Relaxed surfaces of Li5Hf13N16 (P2/m)

Miller indices refer to the conventional cell with roughly a = 5.5 Å, b = 3.2 Å, c = 21.1 Å, beta = 90.2°. A slab's termination, or an adsorbate's site, needn't be the most stable one. Unless it was free, the lattice is the bulk crystal's, which may come from another functional.

A (001) slab (13 Hf, 5 Li and 16 N atoms), relaxed in r2SCAN:
34
Lattice="3.2047 0 0 0 5.5443 0 0 0 34.7757" pbc="T T F"
Li 1.602 0.875 7.389
Li 0 3.66 7.386
N 0 1.805 8.392
N 1.602 4.577 8.391
Hf 1.602 2.729 9.541
Hf 0 5.498 9.558
N 1.602 0.884 10.88
N 0 3.646 10.873
Hf 0 1.799 12.206
Hf 1.602 4.571 12.211
N 1.602 2.703 13.524
N 0 5.525 13.529
Hf 0 3.685 14.785
Hf 1.602 0.859 14.883
N 1.602 4.53 16.013
N 0 1.846 16.094
Li 0 0 17.388
Hf 1.602 2.772 17.388
N 0 3.698 18.682
N 1.602 1.015 18.762
Hf 1.602 4.685 19.893
Hf 0 1.859 19.991
N 0 0.019 21.247
N 1.602 2.841 21.251
Hf 1.602 0.973 22.565
Hf 0 3.745 22.569
N 0 1.898 23.902
N 1.602 4.661 23.896
Hf 0 0.046 25.218
Hf 1.602 2.815 25.235
N 1.602 0.968 26.384
N 0 3.739 26.384
Li 0 1.885 27.389
Li 1.602 4.67 27.387
